Relaxed structures: Pt(111) on LiF(001) (rock salt structure)

The metal film is strained to fit the substrate, and the learned potential PET-MAD placed it. DFT then relaxed the substrate's upper half and the film's two nearest planes, with the rest of the film rigid.

The strained film alone (48 Pt atoms), relaxed in r2SCAN+rVV10:
48
Lattice="-5.619 5.619 0 -8.4285 -5.619 0 0 0 28.8335" pbc="T T F"
Pt -7.877 -4.565 16.441
Pt -9.726 -2.668 16.448
Pt -11.604 -0.798 16.441
Pt -4.585 -0.804 16.446
Pt -2.019 0.118 16.441
Pt -9.021 0.152 16.443
Pt -6.439 1.091 16.447
Pt -10.924 1.992 16.436
Pt -3.863 2.024 16.447
Pt -8.348 2.925 16.432
Pt -5.763 3.868 16.438
Pt -7.156 -1.734 16.451
Pt -9.24 -4.032 18.755
Pt -6.667 -3.096 18.755
Pt -4.09 -2.158 18.754
Pt -11.098 -2.145 18.757
Pt -8.527 -1.21 18.755
Pt -12.98 -0.279 18.756
Pt -5.955 -0.279 18.757
Pt -10.4 0.664 18.756
Pt -3.383 0.653 18.755
Pt -7.821 1.603 18.757
Pt -5.244 2.539 18.759
Pt -7.131 4.399 18.754
Pt -8.005 -2.563 21.038
Pt -5.43 -1.627 21.038
Pt -9.878 -0.69 21.038
Pt -2.855 -0.69 21.038
Pt -7.303 0.246 21.038
Pt -0.279 0.246 21.038
Pt -11.751 1.183 21.038
Pt -4.727 1.183 21.038
Pt -9.176 2.119 21.038
Pt -2.152 2.119 21.038
Pt -6.601 3.056 21.038
Pt -4.025 3.992 21.038
Pt -7.615 -4.124 23.304
Pt -5.04 -3.188 23.304
Pt -9.488 -2.251 23.304
Pt -6.913 -1.315 23.304
Pt -11.361 -0.378 23.304
Pt -4.337 -0.378 23.304
Pt -8.786 0.558 23.304
Pt -1.762 0.558 23.304
Pt -6.21 1.495 23.304
Pt -3.635 2.431 23.304
Pt -8.083 3.368 23.304
Pt -5.508 4.304 23.304

The substrate's slab alone (50 F and 50 Li atoms), relaxed in r2SCAN+rVV10:
100
Lattice="-5.619 5.619 0 -8.4285 -5.619 0 0 0 28.8335" pbc="T T F"
F -7.024 -4.212 5.5
F -9.834 -1.403 5.5
F -7.024 -1.403 5.5
F -4.215 -1.403 5.5
F -9.834 1.407 5.5
F -7.024 1.407 5.5
F -4.215 1.407 5.5
F -1.405 1.407 5.5
F -7.024 4.216 5.5
F -4.215 4.216 5.5
Li -8.428 -5.616 5.559
Li -11.238 -2.807 5.559
Li -8.428 -2.807 5.559
Li -5.619 -2.807 5.559
Li -11.238 0.003 5.559
Li -8.428 0.003 5.559
Li -5.619 0.003 5.559
Li -2.809 0.003 5.559
Li -8.428 2.812 5.559
Li -5.619 2.812 5.559
F -8.428 -5.617 7.512
Li -9.833 -4.212 7.5
Li -7.023 -4.212 7.5
F -11.238 -2.807 7.512
F -8.428 -2.807 7.512
F -5.619 -2.808 7.512
Li -12.642 -1.403 7.5
Li -9.833 -1.403 7.5
Li -7.023 -1.403 7.5
Li -4.214 -1.403 7.5
F -11.238 0.002 7.512
F -8.428 0.002 7.512
F -5.619 0.002 7.512
F -2.809 0.002 7.512
Li -9.833 1.407 7.5
Li -7.023 1.407 7.5
Li -4.214 1.407 7.5
F -8.428 2.812 7.512
F -5.619 2.812 7.512
Li -7.023 4.216 7.5
F -7.024 -4.214 9.497
Li -8.428 -2.809 9.497
Li -5.619 -2.809 9.497
F -9.833 -1.405 9.497
F -7.024 -1.405 9.497
F -4.214 -1.405 9.497
Li -11.238 0 9.497
Li -8.428 0 9.497
Li -5.619 0 9.497
Li -2.809 0 9.497
Li 0 0 9.497
F -9.833 1.405 9.497
F -7.024 1.405 9.497
F -4.214 1.405 9.497
F -1.405 1.405 9.497
Li -8.428 2.81 9.497
Li -5.619 2.81 9.497
Li -2.809 2.81 9.497
F -7.024 4.214 9.497
F -4.214 4.214 9.497
Li -7.027 -4.217 11.489
F -8.431 -2.812 11.477
F -5.622 -2.812 11.477
Li -9.836 -1.408 11.489
Li -7.027 -1.408 11.489
Li -4.217 -1.408 11.489
F -11.241 -0.003 11.477
F -8.431 -0.003 11.477
F -5.622 -0.003 11.477
F -2.812 -0.003 11.477
Li -9.836 1.402 11.489
Li -7.027 1.402 11.489
Li -4.217 1.402 11.489
Li -1.407 1.402 11.489
F -8.431 2.807 11.477
F -5.622 2.807 11.477
F -2.812 2.807 11.477
Li -7.027 4.211 11.489
Li -4.217 4.211 11.489
F -5.622 5.616 11.477
Li -8.433 -2.811 13.426
Li -5.623 -2.811 13.426
Li -11.242 -0.002 13.426
Li -8.433 -0.002 13.426
Li -5.623 -0.002 13.426
Li -2.814 -0.002 13.426
Li -0.004 -0.002 13.426
Li -8.433 2.808 13.426
Li -5.623 2.808 13.426
Li -2.814 2.808 13.426
F -7.026 -4.221 13.485
F -9.835 -1.411 13.485
F -7.026 -1.411 13.485
F -4.216 -1.411 13.485
F -9.835 1.398 13.485
F -7.026 1.398 13.485
F -4.216 1.398 13.485
F -1.407 1.398 13.485
F -7.026 4.208 13.485
F -4.216 4.208 13.485

The strained film alone (48 Pt atoms), relaxed in r2SCAN+rVV10:
48
Lattice="-5.619 5.619 0 -8.4285 -5.619 0 0 0 28.8335" pbc="T T F"
Pt -7.726 -4.468 15.787
Pt -9.599 -2.595 15.787
Pt -7.023 -1.659 15.787
Pt -11.472 -0.722 15.787
Pt -4.448 -0.722 15.787
Pt -8.896 0.214 15.787
Pt -1.873 0.214 15.787
Pt -6.321 1.151 15.787
Pt -10.769 2.087 15.787
Pt -3.746 2.087 15.787
Pt -8.194 3.024 15.787
Pt -5.619 3.96 15.787
Pt -9.291 -4.145 18.056
Pt -6.716 -3.209 18.056
Pt -11.164 -2.272 18.056
Pt -4.141 -2.272 18.056
Pt -8.589 -1.336 18.056
Pt -13.037 -0.399 18.056
Pt -6.014 -0.399 18.056
Pt -10.462 0.537 18.056
Pt -3.438 0.537 18.056
Pt -7.887 1.474 18.056
Pt -5.311 2.41 18.056
Pt -7.184 4.283 18.056
Pt -8.243 -2.875 20.305
Pt -5.668 -1.938 20.305
Pt -10.116 -1.002 20.305
Pt -3.093 -1.002 20.305
Pt -7.541 -0.065 20.305
Pt -0.517 -0.065 20.305
Pt -11.989 0.871 20.305
Pt -4.966 0.871 20.305
Pt -9.414 1.808 20.305
Pt -2.39 1.808 20.305
Pt -6.839 2.744 20.305
Pt -4.263 3.681 20.305
Pt -7.853 -4.436 22.571
Pt -5.278 -3.499 22.571
Pt -9.726 -2.563 22.571
Pt -7.151 -1.626 22.571
Pt -11.599 -0.69 22.571
Pt -4.575 -0.69 22.571
Pt -9.024 0.247 22.571
Pt -2 0.247 22.571
Pt -6.448 1.183 22.571
Pt -3.873 2.12 22.571
Pt -8.321 3.056 22.571
Pt -5.746 3.993 22.571
